Relaxed crystal structures

MgMnV(BO3)2 (Pnn2), relaxed in r2SCAN:
{"group": "Pnn2", "cell": {"a": 4.569, "b": 5.546, "c": 8.551}, "sites": [["Mg", "2a", 0, 0, 0], ["V", "2b", 0, 0.5, 0.1796], ["Mn", "2b", 0, 0.5, 0.8179], ["B", "4c", 0.5473, 0.2472, 0.0022], ["O", "4c", 0.2564, 0.3079, 0.004], ["O", "4c", 0.7057, 0.2029, 0.1384], ["O", "4c", 0.7002, 0.1968, 0.8657]]}

MgMnV(BO3)2 (P2/m), relaxed in r2SCAN:
{"group": "P2/m", "cell": {"a": 5.538, "b": 8.57, "c": 4.567, "beta": 89.37}, "sites": [["Mg", "1a", 0, 0, 0], ["Mg", "1h", 0.5, 0.5, 0.5], ["V", "2j", 0.5, 0.1781, 0], ["Mn", "2k", 0, 0.3154, 0.5], ["B", "2m", 0.2505, 0, 0.5476], ["B", "2n", 0.7448, 0.5, 0.9527], ["O", "2m", 0.3085, 0, 0.2542], ["O", "2n", 0.808, 0.5, 0.2412], ["O", "4o", 0.2034, 0.1361, 0.7031], ["O", "4o", 0.6972, 0.6362, 0.7969]]}

MgMnV(BO3)2 (Pnn2), relaxed in r2SCAN:
{"group": "Pnn2", "cell": {"a": 4.58, "b": 5.573, "c": 8.416}, "sites": [["Mn", "2a", 0, 0, 0], ["V", "2b", 0, 0.5, 0.1862], ["Mg", "2b", 0, 0.5, 0.8176], ["B", "4c", 0.5367, 0.2614, 0.0047], ["O", "4c", 0.2473, 0.3283, 1.0009], ["O", "4c", 0.6816, 0.2109, 0.1459], ["O", "4c", 0.692, 0.2171, 0.8659]]}

Li2CoMnV2(BO3)4 (P2), relaxed in r2SCAN:
{"group": "P2", "cell": {"a": 5.356, "b": 8.344, "c": 4.485, "beta": 90.05}, "sites": [["Li", "1a", 0, 0, 0], ["Li", "1d", 0.5, 0.4866, 0.5], ["V", "1c", 0.5, 0.179, 0], ["V", "1b", 0, 0.6835, 0.5], ["Mn", "1c", 0.5, 0.8079, 0], ["Co", "1b", 0, 0.3175, 0.5], ["B", "2e", 0.2533, 0.0034, 0.5388], ["B", "2e", 0.2411, 0.4951, 0.0414], ["O", "2e", 0.3203, 0.0039, 0.2443], ["O", "2e", 0.1792, 0.5025, 0.746], ["O", "2e", 0.2251, 0.1456, 0.6974], ["O", "2e", 0.2758, 0.6344, 0.2079], ["O", "2e", 0.1974, 0.8617, 0.6852], ["O", "2e", 0.2925, 0.352, 0.1858]]}

ScAl2V8(BO3)11 (R32), relaxed in r2SCAN:
{"group": "R32", "cell": {"a": 4.593, "c": 80.106}, "sites": [["Sc", "3a", 0, 0, 0], ["V", "6c", 0, 0, 0.3657], ["V", "6c", 0, 0, 0.7293], ["V", "6c", 0, 0, 0.0931], ["Al", "6c", 0, 0, 0.4556], ["V", "6c", 0, 0, 0.8181], ["B", "6c", 0, 0, 0.6839], ["B", "6c", 0, 0, 0.0474], ["B", "6c", 0, 0, 0.4112], ["B", "6c", 0, 0, 0.775], ["B", "6c", 0, 0, 0.1362], ["B", "3b", 0, 0, 0.5], ["O", "18f", 0.7048, 0.0066, 0.6836], ["O", "18f", 0.2997, 0.0005, 0.0475], ["O", "18f", 0.7008, 0.001, 0.4111], ["O", "18f", 0.3076, 0.0144, 0.7748], ["O", "18f", 0.6924, -0.0142, 0.1363], ["O", "9e", 0.3, 0, 0.5]]}

Al3V8(BO3)11 (R32), relaxed in r2SCAN:
{"group": "R32", "cell": {"a": 4.568, "c": 79.545}, "sites": [["Al", "3a", 0, 0, 0], ["V", "6c", 0, 0, 0.3639], ["V", "6c", 0, 0, 0.7281], ["V", "6c", 0, 0, 0.0923], ["Al", "6c", 0, 0, 0.4551], ["V", "6c", 0, 0, 0.8179], ["B", "6c", 0, 0, 0.6821], ["B", "6c", 0, 0, 0.046], ["B", "6c", 0, 0, 0.4102], ["B", "6c", 0, 0, 0.7743], ["B", "6c", 0, 0, 0.1359], ["B", "3b", 0, 0, 0.5], ["O", "18f", 0.6894, -0.0188, 0.6821], ["O", "18f", 0.3005, -0.0012, 0.0461], ["O", "18f", 0.6994, 0.0007, 0.4101], ["O", "18f", 0.3086, 0.0141, 0.7742], ["O", "18f", 0.6914, -0.0139, 0.136], ["O", "9e", 0.3012, 0, 0.5]]}
